Relaxed structures: Fd-3m LaRh2(110) on Ibam Ba2ZnBi2(011)

3 cells of LaRh2(110) on 2 of Ba2ZnBi2(011), with [001] along [100]; the film is strained by −0.9% and −4.2% in the plane and +3.1% along its normal. The learned potential PET-MAD placed the film on the substrate, for up to three pairs of terminations. DFT then relaxed up to 6 Å on each side of the interface, with the rest of the substrate held and the rest of the film rigid, and the same atoms of each slab alone.

The interface (28 Ba, 28 Bi, 30 La, 60 Rh and 14 Zn atoms), relaxed in r2SCAN+rVV10:
160
Lattice="7.3039 0 0 0 16.041 0 0 0 48" pbc="T T F"
Bi 5.774 3.57 6.733
Bi 2.122 11.591 6.733
Ba 2.049 3.304 7.028
Ba 5.7 11.325 7.028
Zn 6.791 5.756 7.747
Zn 3.139 13.777 7.747
Ba 5.768 0.446 8.465
Ba 2.116 8.466 8.465
Bi 2.145 0.104 8.595
Bi 5.797 8.125 8.595
Bi 1.476 5.234 9.932
Bi 5.128 13.255 9.932
Ba 5.037 4.831 10.23
Ba 1.385 12.852 10.23
Zn 7.271 7.41 10.894
Zn 3.619 15.431 10.894
Ba 1.513 1.924 11.648
Ba 5.165 9.945 11.648
Bi 5.179 1.633 11.792
Bi 1.528 9.654 11.792
Bi 5.776 6.742 13.228
Bi 2.124 14.763 13.228
Ba 2.139 6.451 13.371
Ba 5.791 14.471 13.371
Zn 3.652 0.962 14.1
Zn 0 8.982 14.1
Ba 5.791 3.493 14.83
Ba 2.139 11.514 14.83
Bi 2.124 3.202 14.973
Bi 5.776 11.222 14.973
Bi 5.179 0.29 16.409
Bi 1.528 8.311 16.409
Ba 1.513 -0.001 16.552
Ba 5.165 8.02 16.552
Zn 3.652 2.53 17.282
Zn 0 10.551 17.282
Ba 1.513 5.062 18.011
Ba 5.165 13.082 18.011
Bi 5.179 4.77 18.155
Bi 1.528 12.791 18.155
Bi 2.124 1.859 19.59
Bi 5.776 9.879 19.59
Ba 5.791 1.568 19.734
Ba 2.139 9.588 19.734
Zn 3.652 4.099 20.463
Zn 0 12.119 20.463
Ba 5.791 6.63 21.192
Ba 2.139 14.651 21.192
Bi 2.124 6.339 21.336
Bi 5.776 14.36 21.336
Bi 1.485 11.442 22.813
Bi 5.084 3.479 22.916
Ba 5.158 11.365 22.892
Ba 1.463 3.247 22.996
Zn 3.665 5.792 23.663
Bi 5.214 8.15 24.086
Ba 5.562 0.192 24.182
Ba 1.756 8.294 24.235
Zn 0.698 13.587 24.235
Bi 1.867 16.033 24.454
Ba 5.824 5.487 26.136
Bi 2.124 5.418 26.284
Ba 6.604 9.686 26.709
Bi 6.699 13.122 26.778
Bi 6.848 2.377 26.887
Ba 3.048 13.751 26.938
Ba 3.241 2.096 26.983
Zn 7.211 15.779 27.238
Bi 2.982 10.245 27.295
Zn 3.351 7.417 27.727
Rh 1.189 11.881 28.747
Rh 5.287 3.741 28.844
Rh 1.201 6.555 28.789
Rh 5.06 9.031 28.774
Rh 5.298 14.607 28.786
Rh 1.227 1.125 28.887
La 0.718 3.913 29.726
La 5.783 11.883 29.894
La 5.881 1.188 30.015
Rh 3.296 5.21 30
La 5.888 6.468 29.967
Rh 3.201 10.552 30.028
La 0.63 9.188 30.051
Rh 3.261 13.225 30.12
La 0.628 14.514 30.054
Rh 3.265 15.895 30.058
Rh 3.23 2.529 30.161
Rh 3.178 7.874 30.23
Rh 1.411 6.487 31.52
Rh 5.067 9.267 31.48
Rh 1.44 11.858 31.509
Rh 5.048 14.565 31.527
Rh 1.454 1.169 31.556
Rh 5.028 3.903 31.554
Rh 6.895 2.541 32.814
La 2.268 3.873 32.806
La 4.181 6.541 32.837
Rh 6.896 7.886 32.824
Rh 6.902 13.223 32.825
La 4.178 1.212 32.869
Rh 6.891 5.205 32.858
La 2.308 9.222 32.906
Rh 6.885 10.565 32.866
La 4.196 11.916 32.862
La 2.325 14.562 32.868
Rh 6.894 15.9 32.869
Rh 1.416 1.2 34.254
Rh 5.069 3.872 34.257
Rh 1.416 6.546 34.254
Rh 5.069 9.219 34.257
Rh 1.416 11.894 34.254
Rh 5.069 14.566 34.257
Rh 3.245 2.535 35.648
La 0.523 3.873 35.648
Rh 3.242 5.211 35.648
Rh 3.245 7.882 35.648
La 0.523 9.22 35.648
Rh 3.242 10.558 35.648
Rh 3.245 13.229 35.648
La 0.523 14.567 35.648
Rh 3.242 15.905 35.648
La 5.962 1.198 35.65
La 5.962 6.545 35.65
La 5.962 11.892 35.65
Rh 1.376 1.201 37.029
Rh 5.109 3.874 37.029
Rh 1.376 6.548 37.029
Rh 5.109 9.221 37.029
Rh 1.376 11.895 37.029
Rh 5.109 14.568 37.029
La 4.192 1.201 38.362
La 2.291 3.873 38.357
La 4.192 6.548 38.362
La 2.291 9.22 38.357
La 4.192 11.895 38.362
La 2.291 14.567 38.357
Rh 6.887 2.529 38.528
Rh 6.904 5.202 38.529
Rh 6.887 7.876 38.528
Rh 6.904 10.549 38.529
Rh 6.887 13.223 38.528
Rh 6.904 15.896 38.529
Rh 1.449 1.199 39.807
Rh 5.034 3.874 39.803
Rh 1.449 6.546 39.807
Rh 5.034 9.221 39.803
Rh 1.449 11.893 39.807
Rh 5.034 14.568 39.803
Rh 3.276 2.495 41.111
Rh 3.209 5.168 41.109
Rh 3.276 7.842 41.111
Rh 3.209 10.515 41.109
Rh 3.276 13.189 41.111
Rh 3.209 15.862 41.109
La 5.675 1.181 41.289
La 0.788 3.85 41.268
La 5.675 6.528 41.289
La 0.788 9.197 41.268
La 5.675 11.875 41.289
La 0.788 14.544 41.268

The strained slab of Fd-3m LaRh2(110) alone (30 La and 60 Rh atoms), relaxed in r2SCAN+rVV10:
90
Lattice="7.3039 0 0 0 16.041 0 0 0 25.6" pbc="T T F"
Rh 1.188 6.583 6.65
Rh 1.187 1.239 6.651
Rh 5.334 3.911 6.667
Rh 5.33 9.256 6.668
Rh 1.178 11.932 6.654
Rh 5.332 14.607 6.668
La 0.705 3.911 7.227
La 5.81 1.24 7.319
La 5.812 6.581 7.329
La 0.695 9.257 7.258
La 5.804 11.93 7.3
La 0.695 14.604 7.253
Rh 3.243 10.592 7.85
Rh 3.247 2.573 7.852
Rh 3.245 5.246 7.853
Rh 3.246 7.92 7.854
Rh 3.246 13.267 7.85
Rh 3.243 15.939 7.853
Rh 1.404 1.238 9.223
Rh 5.076 3.911 9.235
Rh 1.403 6.583 9.223
Rh 5.075 9.259 9.236
Rh 1.405 11.931 9.225
Rh 5.075 14.604 9.236
La 4.214 1.237 10.483
Rh 6.889 2.572 10.49
La 2.252 3.91 10.464
Rh 6.891 5.248 10.491
La 4.213 6.584 10.485
Rh 6.89 7.919 10.49
La 2.256 9.258 10.469
Rh 6.893 10.595 10.49
La 4.217 11.931 10.479
Rh 6.891 13.266 10.489
La 2.255 14.605 10.468
Rh 6.892 15.941 10.49
Rh 1.414 1.238 11.933
Rh 5.067 3.911 11.936
Rh 1.414 6.585 11.933
Rh 5.067 9.258 11.936
Rh 1.414 11.932 11.933
Rh 5.067 14.605 11.936
La 5.96 1.236 13.329
Rh 3.243 2.574 13.327
La 0.521 3.911 13.327
Rh 3.24 5.249 13.326
La 5.96 6.583 13.329
Rh 3.243 7.921 13.327
La 0.521 9.258 13.327
Rh 3.24 10.596 13.326
La 5.96 11.93 13.329
Rh 3.243 13.268 13.327
La 0.521 14.605 13.327
Rh 3.24 15.943 13.326
Rh 1.374 1.239 14.708
Rh 5.107 3.912 14.708
Rh 1.374 6.586 14.708
Rh 5.107 9.259 14.708
Rh 1.374 11.933 14.708
Rh 5.107 14.606 14.708
La 4.19 1.239 16.041
La 2.289 3.911 16.036
La 4.19 6.586 16.041
La 2.289 9.258 16.036
La 4.19 11.933 16.041
La 2.289 14.605 16.036
Rh 6.885 2.567 16.207
Rh 6.902 5.241 16.208
Rh 6.885 7.914 16.207
Rh 6.902 10.588 16.208
Rh 6.885 13.261 16.207
Rh 6.902 15.935 16.208
Rh 1.447 1.238 17.486
Rh 5.032 3.912 17.481
Rh 1.447 6.585 17.486
Rh 5.032 9.259 17.481
Rh 1.447 11.932 17.486
Rh 5.032 14.606 17.481
Rh 3.274 2.534 18.79
Rh 3.207 5.206 18.788
Rh 3.274 7.881 18.79
Rh 3.207 10.553 18.788
Rh 3.274 13.228 18.79
Rh 3.207 15.9 18.788
La 0.786 3.888 18.947
La 0.786 9.235 18.947
La 0.786 14.582 18.947
La 5.673 1.219 18.968
La 5.673 6.566 18.968
La 5.673 11.913 18.968

The interface (28 Ba, 28 Bi, 30 La, 60 Rh and 14 Zn atoms), relaxed in r2SCAN+rVV10:
160
Lattice="7.3039 0 0 0 16.041 0 0 0 50.4" pbc="T T F"
Bi 5.774 3.57 7.52
Bi 2.122 11.591 7.52
Ba 2.049 3.304 7.815
Ba 5.7 11.325 7.815
Zn 6.791 5.756 8.534
Zn 3.139 13.777 8.534
Ba 5.768 0.446 9.252
Ba 2.116 8.466 9.252
Bi 2.145 0.104 9.382
Bi 5.797 8.125 9.382
Bi 1.476 5.234 10.719
Bi 5.128 13.255 10.719
Ba 5.037 4.831 11.017
Ba 1.385 12.852 11.017
Zn 7.271 7.41 11.681
Zn 3.619 15.431 11.681
Ba 1.513 1.924 12.435
Ba 5.165 9.945 12.435
Bi 5.179 1.633 12.579
Bi 1.528 9.654 12.579
Bi 5.776 6.742 14.014
Bi 2.124 14.763 14.014
Ba 2.139 6.451 14.158
Ba 5.791 14.471 14.158
Zn 3.652 0.962 14.887
Zn 0 8.982 14.887
Ba 5.791 3.493 15.617
Ba 2.139 11.514 15.617
Bi 2.124 3.202 15.76
Bi 5.776 11.222 15.76
Bi 5.179 0.29 17.196
Bi 1.528 8.311 17.196
Ba 1.513 -0.001 17.339
Ba 5.165 8.02 17.339
Zn 3.652 2.53 18.069
Zn 0 10.551 18.069
Ba 1.513 5.062 18.798
Ba 5.165 13.082 18.798
Bi 5.179 4.77 18.941
Bi 1.528 12.791 18.941
Bi 2.124 1.859 20.377
Bi 5.776 9.879 20.377
Ba 5.791 1.568 20.521
Ba 2.139 9.588 20.521
Zn 3.652 4.099 21.25
Zn 0 12.119 21.25
Ba 5.791 6.63 21.979
Ba 2.139 14.651 21.979
Bi 2.124 6.339 22.123
Bi 5.776 14.36 22.123
Bi 5.123 3.483 23.593
Ba 5.064 11.297 23.585
Ba 1.488 3.193 23.699
Bi 1.399 11.455 23.691
Zn 3.589 5.716 24.493
Zn 0.146 13.693 24.711
Bi 5.148 8.095 24.901
Ba 5.292 0.282 24.999
Ba 1.671 8.227 25.124
Bi 1.724 15.954 25.219
Ba 5.93 5.324 26.697
Bi 5.996 13.542 27.342
Ba 6.196 10.053 27.356
Bi 2.219 5.45 27.487
Ba 2.381 13.11 27.536
Zn 0.209 15.922 27.536
Bi 6.177 2.226 27.905
Ba 2.662 1.988 27.985
Bi 2.791 9.54 28.297
Zn 4.113 6.902 29.252
Rh 0.549 4.033 29.418
Rh 0.389 9.531 29.597
Rh 0.424 14.601 29.574
La 0.068 6.771 30.352
La 4.922 14.93 30.409
La 5.082 4.087 30.645
Rh 2.5 5.418 30.587
Rh 2.516 0.113 30.716
Rh 2.53 10.899 30.685
La 7.12 12.157 30.68
Rh 2.478 8.167 30.812
Rh 2.546 13.491 30.833
La 7.215 1.383 30.859
Rh 2.482 2.761 30.93
La 5.067 9.399 30.914
Rh 0.633 4.169 32.128
Rh 4.307 6.772 32.14
Rh 4.306 1.425 32.195
Rh 0.709 9.59 32.206
Rh 4.294 12.142 32.184
Rh 0.733 14.85 32.207
Rh 6.178 0.132 33.538
Rh 6.161 2.815 33.491
La 3.458 4.184 33.53
Rh 6.151 5.488 33.486
La 1.508 6.804 33.478
Rh 6.184 8.151 33.471
Rh 6.153 13.519 33.458
La 3.508 14.846 33.524
La 1.603 1.491 33.644
La 3.396 9.496 33.62
Rh 6.161 10.847 33.57
La 1.56 12.216 33.588
Rh 4.371 1.479 34.945
Rh 0.709 4.156 34.873
Rh 4.343 6.832 34.906
Rh 0.7 9.49 34.904
Rh 4.354 12.19 34.932
Rh 0.701 14.836 34.914
Rh 2.516 0.146 36.318
La 7.1 1.48 36.321
Rh 2.513 2.818 36.319
La 5.235 4.155 36.319
Rh 2.516 5.493 36.318
La 7.1 6.827 36.321
Rh 2.513 8.165 36.319
La 5.235 9.502 36.319
Rh 2.516 10.84 36.318
La 7.1 12.174 36.321
Rh 2.513 13.512 36.319
La 5.235 14.849 36.319
Rh 4.375 1.483 37.691
Rh 0.651 4.155 37.656
Rh 4.375 6.83 37.691
Rh 0.651 9.502 37.656
Rh 4.375 12.177 37.691
Rh 0.651 14.849 37.656
La 1.533 1.482 39.109
La 3.489 4.156 39.07
La 1.533 6.829 39.109
La 3.489 9.503 39.07
La 1.533 12.176 39.109
La 3.489 14.85 39.07
Rh 6.159 0.142 39.174
Rh 6.167 2.815 39.172
Rh 6.159 5.489 39.174
Rh 6.167 8.162 39.172
Rh 6.159 10.836 39.174
Rh 6.167 13.509 39.172
Rh 0.735 4.156 40.359
Rh 0.735 9.503 40.359
Rh 0.735 14.85 40.359
Rh 4.346 1.48 40.495
Rh 4.346 6.827 40.495
Rh 4.346 12.174 40.495
Rh 2.51 0.153 41.753
Rh 2.499 2.801 41.757
Rh 2.51 5.5 41.753
Rh 2.499 8.148 41.757
Rh 2.51 10.847 41.753
Rh 2.499 13.495 41.757
La 4.975 4.153 42.094
La 4.975 9.5 42.094
La 4.975 14.847 42.094
La 7.285 1.485 42.185
La 7.285 6.832 42.185
La 7.285 12.179 42.185
Rh 0.336 4.166 42.882
Rh 0.336 9.513 42.882
Rh 0.336 14.86 42.882

The strained slab of Fd-3m LaRh2(110) alone (30 La and 60 Rh atoms), relaxed in r2SCAN+rVV10:
90
Lattice="7.3039 0 0 0 16.041 0 0 0 26.88" pbc="T T F"
Rh 0.184 4.163 6.9
Rh 0.186 9.511 6.899
Rh 0.186 14.857 6.9
La 4.912 4.161 7.598
La 4.912 9.508 7.599
La 4.912 14.854 7.6
La 7.184 1.484 7.722
La 7.185 6.833 7.722
La 7.185 12.179 7.72
Rh 2.468 0.147 7.978
Rh 2.45 2.809 7.978
Rh 2.468 5.493 7.977
Rh 2.45 8.156 7.978
Rh 2.469 10.84 7.978
Rh 2.45 13.504 7.978
Rh 4.332 1.491 9.232
Rh 4.332 6.837 9.232
Rh 4.332 12.184 9.232
Rh 0.705 4.163 9.424
Rh 0.705 9.51 9.424
Rh 0.705 14.857 9.424
Rh 6.144 0.154 10.6
Rh 6.145 2.826 10.599
Rh 6.145 5.501 10.6
Rh 6.145 8.173 10.599
Rh 6.144 10.848 10.599
Rh 6.145 13.52 10.599
La 1.557 1.49 10.695
La 3.484 4.163 10.667
La 1.557 6.837 10.695
La 3.484 9.511 10.668
La 1.556 12.184 10.695
La 3.484 14.858 10.668
Rh 4.345 1.49 12.051
Rh 0.669 4.163 12.067
Rh 4.344 6.837 12.051
Rh 0.668 9.51 12.067
Rh 4.344 12.184 12.051
Rh 0.668 14.857 12.067
Rh 2.494 0.153 13.455
La 7.078 1.486 13.458
Rh 2.491 2.824 13.456
La 5.213 4.162 13.456
Rh 2.494 5.5 13.455
La 7.078 6.833 13.458
Rh 2.491 8.171 13.456
La 5.213 9.509 13.456
Rh 2.494 10.847 13.455
La 7.078 12.181 13.458
Rh 2.491 13.518 13.456
La 5.213 14.856 13.456
Rh 4.353 1.489 14.828
Rh 0.63 4.161 14.792
Rh 4.353 6.836 14.828
Rh 0.63 9.508 14.792
Rh 4.353 12.183 14.828
Rh 0.63 14.855 14.792
La 1.511 1.488 16.246
La 3.467 4.162 16.206
La 1.511 6.835 16.246
La 3.467 9.509 16.206
La 1.511 12.182 16.246
La 3.467 14.856 16.206
Rh 6.137 0.149 16.31
Rh 6.146 2.821 16.309
Rh 6.137 5.496 16.31
Rh 6.146 8.168 16.309
Rh 6.137 10.843 16.31
Rh 6.146 13.515 16.309
Rh 0.713 4.162 17.496
Rh 0.713 9.509 17.496
Rh 0.713 14.856 17.496
Rh 4.324 1.487 17.631
Rh 4.324 6.834 17.631
Rh 4.324 12.181 17.631
Rh 2.489 0.16 18.889
Rh 2.477 2.807 18.893
Rh 2.489 5.507 18.889
Rh 2.477 8.154 18.893
Rh 2.489 10.854 18.889
Rh 2.477 13.501 18.893
La 4.953 4.159 19.231
La 4.953 9.506 19.231
La 4.953 14.853 19.231
La 7.264 1.491 19.322
La 7.264 6.838 19.322
La 7.264 12.185 19.322
Rh 0.314 4.173 20.018
Rh 0.314 9.52 20.018
Rh 0.314 14.867 20.018

The interface (28 Ba, 28 Bi, 30 La, 60 Rh and 14 Zn atoms), relaxed in r2SCAN+rVV10:
160
Lattice="7.3039 0 0 0 16.041 0 0 0 50.4" pbc="T T F"
Bi 5.774 3.57 7.566
Bi 2.122 11.591 7.566
Ba 2.049 3.304 7.862
Ba 5.7 11.325 7.862
Zn 6.791 5.756 8.58
Zn 3.139 13.777 8.58
Ba 5.768 0.446 9.298
Ba 2.116 8.466 9.298
Bi 2.145 0.104 9.428
Bi 5.797 8.125 9.428
Bi 1.476 5.234 10.765
Bi 5.128 13.255 10.765
Ba 5.037 4.831 11.063
Ba 1.385 12.852 11.063
Zn 7.271 7.41 11.727
Zn 3.619 15.431 11.727
Ba 1.513 1.924 12.481
Ba 5.165 9.945 12.481
Bi 5.179 1.633 12.625
Bi 1.528 9.654 12.625
Bi 5.776 6.742 14.061
Bi 2.124 14.763 14.061
Ba 2.139 6.451 14.204
Ba 5.791 14.471 14.204
Zn 3.652 0.962 14.934
Zn 0 8.982 14.934
Ba 5.791 3.493 15.663
Ba 2.139 11.514 15.663
Bi 2.124 3.202 15.806
Bi 5.776 11.222 15.806
Bi 5.179 0.29 17.242
Bi 1.528 8.311 17.242
Ba 1.513 -0.001 17.386
Ba 5.165 8.02 17.386
Zn 3.652 2.53 18.115
Zn 0 10.551 18.115
Ba 1.513 5.062 18.844
Ba 5.165 13.082 18.844
Bi 5.179 4.77 18.988
Bi 1.528 12.791 18.988
Bi 2.124 1.859 20.423
Bi 5.776 9.879 20.423
Ba 5.791 1.568 20.567
Ba 2.139 9.588 20.567
Zn 3.652 4.099 21.296
Zn 0 12.119 21.296
Ba 5.791 6.63 22.025
Ba 2.139 14.651 22.025
Bi 2.124 6.339 22.169
Bi 5.776 14.36 22.169
Bi 5.12 3.448 23.594
Ba 1.497 3.129 23.724
Ba 5.166 11.257 23.741
Bi 1.511 11.497 23.684
Zn 3.573 5.803 24.416
Zn 0.066 13.746 24.57
Bi 5.128 8.035 25.13
Ba 5.281 0.171 25.217
Ba 1.402 8.275 25.153
Bi 1.635 15.913 25.316
Ba 5.677 4.934 26.656
Bi 2.065 5.188 26.687
Ba 2.089 12.897 27.075
Bi 5.775 13.143 27.172
Ba 4.415 9.826 27.91
Ba 2.154 2.008 28.013
Bi 5.761 1.814 28.211
Bi 0.843 9.689 28.687
Zn 0.767 14.981 29.294
La 0.728 6.442 29.362
Zn 4.187 6.705 29.371
La 4.672 14.99 29.916
Rh 2.439 8.155 30.524
Rh 2.405 13.418 30.539
Rh 2.527 10.836 30.633
La 6.964 12.252 30.575
Rh 2.518 0.136 30.723
La 5.134 4.097 30.783
Rh 2.549 5.353 30.815
La 7.107 1.446 31.049
Rh 2.416 2.769 30.992
La 5.475 9.105 31.024
Rh 0.503 14.808 31.904
Rh 4.297 12.15 31.951
Rh 0.553 4.166 32.112
Rh 0.716 9.57 32.103
Rh 4.244 1.455 32.2
Rh 4.235 6.892 32.156
La 1.317 6.839 33.24
La 3.521 14.797 33.34
La 1.512 12.207 33.435
Rh 6.118 13.487 33.418
Rh 6.109 0.105 33.506
Rh 6.078 2.817 33.543
Rh 6.029 5.489 33.489
La 3.336 9.518 33.484
Rh 6.099 10.853 33.458
La 3.351 4.208 33.593
Rh 6.117 8.162 33.558
La 1.566 1.452 33.661
Rh 0.712 14.825 34.744
Rh 0.621 4.182 34.849
Rh 4.238 12.186 34.783
Rh 4.282 1.46 34.886
Rh 4.208 6.859 34.852
Rh 0.652 9.539 34.855
Rh 2.451 0.15 36.252
La 7.032 1.487 36.252
Rh 2.447 2.825 36.251
La 5.168 4.159 36.254
Rh 2.451 5.497 36.252
La 7.032 6.834 36.252
Rh 2.447 8.172 36.251
La 5.168 9.506 36.254
Rh 2.451 10.844 36.252
La 7.032 12.181 36.252
Rh 2.447 13.519 36.251
La 5.168 14.853 36.254
Rh 4.273 1.488 37.637
Rh 0.623 4.16 37.64
Rh 4.273 6.835 37.637
Rh 0.623 9.507 37.64
Rh 4.273 12.181 37.637
Rh 0.623 14.854 37.64
Rh 6.096 0.148 39.071
La 1.453 1.487 39.096
Rh 6.104 2.821 39.073
La 3.432 4.161 39.092
Rh 6.096 5.495 39.071
La 1.453 6.834 39.096
Rh 6.104 8.168 39.073
La 3.432 9.508 39.092
Rh 6.096 10.842 39.071
La 1.453 12.181 39.096
Rh 6.104 13.515 39.073
La 3.432 14.855 39.092
Rh 4.304 1.489 40.377
Rh 0.588 4.161 40.386
Rh 4.304 6.836 40.377
Rh 0.588 9.508 40.386
Rh 4.304 12.183 40.377
Rh 0.588 14.855 40.386
Rh 2.453 0.145 41.702
Rh 2.442 2.819 41.703
Rh 2.453 5.492 41.702
Rh 2.442 8.166 41.703
Rh 2.453 10.839 41.702
Rh 2.442 13.513 41.703
La 7.205 1.488 42.278
La 4.988 4.163 42.275
La 7.205 6.835 42.278
La 4.988 9.51 42.275
La 7.205 12.182 42.278
La 4.988 14.857 42.275
Rh 4.452 1.489 42.931
Rh 0.452 4.167 42.938
Rh 4.452 6.836 42.931
Rh 0.452 9.514 42.938
Rh 4.452 12.183 42.931
Rh 0.452 14.861 42.938

The strained slab of Fd-3m LaRh2(110) alone (30 La and 60 Rh atoms), relaxed in r2SCAN+rVV10:
90
Lattice="7.3039 0 0 0 16.041 0 0 0 25.6" pbc="T T F"
La 7.282 1.276 6.697
La 4.915 3.948 6.69
La 7.282 6.623 6.697
La 4.916 9.295 6.691
La 7.283 11.97 6.698
La 4.916 14.642 6.691
Rh 2.181 2.465 6.83
Rh 2.719 5.139 6.829
Rh 2.181 7.812 6.83
Rh 2.719 10.486 6.829
Rh 2.181 13.16 6.83
Rh 2.718 15.834 6.829
Rh 4.279 1.492 8.108
Rh 0.624 4.167 8.11
Rh 4.278 6.839 8.108
Rh 0.624 9.514 8.111
Rh 4.279 12.186 8.108
Rh 0.624 14.861 8.111
Rh 6.102 0.179 9.433
Rh 6.104 2.852 9.432
Rh 6.102 5.526 9.433
Rh 6.104 8.2 9.432
Rh 6.102 10.873 9.433
Rh 6.104 13.546 9.433
La 1.499 1.51 9.596
La 3.405 4.183 9.596
La 1.498 6.857 9.596
La 3.405 9.53 9.596
La 1.499 12.204 9.596
La 3.405 14.877 9.596
Rh 4.287 1.517 10.869
Rh 0.613 4.191 10.872
Rh 4.287 6.864 10.87
Rh 0.613 9.538 10.872
Rh 4.287 12.211 10.869
Rh 0.613 14.885 10.872
Rh 2.453 0.172 12.289
La 7.035 1.509 12.29
Rh 2.45 2.847 12.289
La 5.17 4.181 12.291
Rh 2.453 5.519 12.289
La 7.035 6.856 12.29
Rh 2.45 8.194 12.289
La 5.17 9.528 12.291
Rh 2.453 10.866 12.289
La 7.035 12.203 12.29
Rh 2.45 13.541 12.289
La 5.17 14.875 12.291
Rh 4.276 1.51 13.675
Rh 0.625 4.182 13.678
Rh 4.276 6.857 13.675
Rh 0.625 9.529 13.678
Rh 4.276 12.204 13.675
Rh 0.625 14.876 13.678
Rh 6.098 0.17 15.109
La 1.456 1.509 15.134
Rh 6.106 2.843 15.111
La 3.435 4.183 15.13
Rh 6.098 5.517 15.109
La 1.456 6.856 15.134
Rh 6.106 8.19 15.111
La 3.435 9.53 15.13
Rh 6.098 10.864 15.109
La 1.456 12.203 15.134
Rh 6.106 13.537 15.111
La 3.435 14.877 15.13
Rh 4.306 1.511 16.415
Rh 0.591 4.183 16.424
Rh 4.306 6.858 16.415
Rh 0.591 9.53 16.424
Rh 4.306 12.205 16.415
Rh 0.591 14.877 16.424
Rh 2.456 0.167 17.739
Rh 2.445 2.841 17.741
Rh 2.456 5.514 17.739
Rh 2.445 8.188 17.741
Rh 2.456 10.861 17.739
Rh 2.445 13.535 17.741
La 7.208 1.51 18.316
La 4.991 4.185 18.312
La 7.208 6.857 18.316
La 4.991 9.532 18.312
La 7.208 12.204 18.316
La 4.991 14.879 18.312
Rh 4.454 1.511 18.968
Rh 0.455 4.189 18.976
Rh 4.454 6.858 18.968
Rh 0.455 9.536 18.976
Rh 4.454 12.205 18.968
Rh 0.455 14.883 18.976
